Relaxed structures from a DFT study of one Al atom on free-standing monolayer 1H-WSe2 with a vacancy of one W and all its six Se neighbours

They can include metastable forms and reference structures, such as a clean host or a free molecule. Learned potentials proposed many of the starting structures, and made any amorphous part.

A slab (AlSe48W26, net moment 1 μB), relaxed in r2SCAN+rVV10:
75
Lattice="14.8463 8.5715 0 -14.8463 8.5715 0 0 0 17" pbc="T T F"
Se 4.917 4.715 6.849
Se -8.272 4.775 6.84
Se 8.268 4.776 6.84
Se -6.629 7.62 6.848
Se -3.289 7.593 6.848
Se -0.003 7.595 6.84
Se 3.284 7.594 6.848
Se 6.625 7.622 6.847
Se -8.306 10.475 6.85
Se -4.935 10.501 6.848
Se -1.625 10.527 6.849
Se 1.621 10.527 6.85
Se 4.932 10.502 6.848
Se -3.036 1.752 6.858
Se 3.066 1.773 6.853
Se -1.602 4.612 6.857
Se 1.596 4.613 6.854
Se -4.918 4.709 6.853
Se -10.059 7.654 6.856
Se 10.05 7.652 6.856
Se 8.31 10.476 6.853
Se -3.197 13.454 6.854
Se 3.187 13.456 6.856
Se -0.003 13.6 6.852
W -1.377 2.707 8.502
W 1.392 2.704 8.498
W -4.837 2.792 8.501
W 4.845 2.8 8.499
W -9.951 5.745 8.499
W -6.6 5.699 8.5
W -3.267 5.656 8.501
W -0.003 5.659 8.5
W 3.264 5.656 8.5
W 6.597 5.701 8.5
W 9.944 5.744 8.5
W -11.817 8.435 8.498
W 11.812 8.409 8.502
Al -14.835 8.567 8.502
W -8.318 8.573 8.499
W -4.951 8.572 8.5
W -1.639 8.579 8.5
W 1.635 8.579 8.5
W 4.947 8.573 8.5
W 8.314 8.572 8.501
W -6.613 11.438 8.5
W 6.611 11.438 8.5
W -3.267 11.488 8.499
W -0.002 11.546 8.498
W 3.263 11.488 8.499
W -1.645 14.586 8.498
W 1.632 14.59 8.497
Se -3.037 1.753 10.147
Se 3.063 1.772 10.145
Se -1.602 4.614 10.146
Se 1.597 4.613 10.145
Se -4.918 4.709 10.149
Se -10.06 7.654 10.141
Se 10.049 7.651 10.146
Se -8.307 10.475 10.149
Se 1.621 10.528 10.149
Se 8.309 10.476 10.148
Se -3.196 13.453 10.145
Se 3.186 13.457 10.141
Se -0.003 13.604 10.144
Se 4.916 4.715 10.15
Se -8.273 4.776 10.159
Se 8.267 4.775 10.16
Se -6.63 7.621 10.152
Se -3.289 7.594 10.153
Se -0.002 7.596 10.16
Se 3.284 7.594 10.152
Se 6.625 7.622 10.153
Se -4.935 10.502 10.152
Se -1.625 10.528 10.15
Se 4.931 10.503 10.152

A slab (AlSe48W26, net moment 1 μB), relaxed in r2SCAN+rVV10:
75
Lattice="14.8463 8.5715 0 -14.8463 8.5715 0 0 0 17" pbc="T T F"
Se -3.019 1.743 6.843
Se 3.024 1.745 6.848
Se -4.899 4.703 6.846
Se -8.263 4.77 6.841
Se -3.287 7.6 6.846
Se 0.001 7.606 6.842
Se 3.281 7.598 6.848
Se 6.621 7.617 6.847
Se -4.941 10.503 6.849
Se 8.324 10.463 6.846
Se -6.586 13.339 6.842
Se 0 13.651 6.849
Se -1.595 4.61 6.855
Se 1.591 4.616 6.853
Se 4.905 4.707 6.851
Se -10.058 7.647 6.853
Se -6.627 7.611 6.851
Se 10.057 7.649 6.855
Se -8.326 10.469 6.85
Se -1.623 10.541 6.852
Se 1.617 10.546 6.851
Se 4.941 10.505 6.851
Se -3.203 13.457 6.853
Se 3.195 13.458 6.853
W -1.363 2.696 8.5
W 1.365 2.71 8.5
W -4.831 2.789 8.5
W 4.82 2.786 8.5
W -9.943 5.741 8.5
W -6.586 5.682 8.5
W -3.261 5.662 8.5
W -0.004 5.665 8.5
W 3.26 5.657 8.5
W 6.592 5.695 8.5
W 9.938 5.743 8.5
W -11.828 8.396 8.5
W 11.831 8.403 8.5
Al -14.843 8.569 8.5
W -8.321 8.567 8.5
W -4.951 8.573 8.5
W -1.637 8.585 8.5
W 1.635 8.594 8.5
W 4.947 8.573 8.5
W 8.312 8.564 8.5
W -6.628 11.429 8.5
W 6.634 11.433 8.5
W -3.269 11.491 8.5
W 3.266 11.493 8.5
W -0.002 11.577 8.5
W -1.666 14.606 8.5
W 1.663 14.615 8.5
Se -1.595 4.609 10.145
Se 1.591 4.616 10.147
Se 4.905 4.706 10.149
Se -10.058 7.647 10.147
Se -6.627 7.611 10.149
Se 10.057 7.649 10.145
Se -8.326 10.469 10.15
Se -1.623 10.541 10.148
Se 1.617 10.546 10.149
Se 4.941 10.505 10.149
Se -3.203 13.457 10.147
Se 3.195 13.458 10.147
Se -3.019 1.743 10.157
Se 3.024 1.745 10.151
Se -4.899 4.703 10.154
Se -8.263 4.77 10.159
Se -3.287 7.6 10.154
Se 0.001 7.606 10.158
Se 3.281 7.598 10.152
Se 6.621 7.617 10.154
Se -4.94 10.503 10.151
Se 8.325 10.463 10.154
Se -6.586 13.339 10.158
Se 0 13.651 10.151
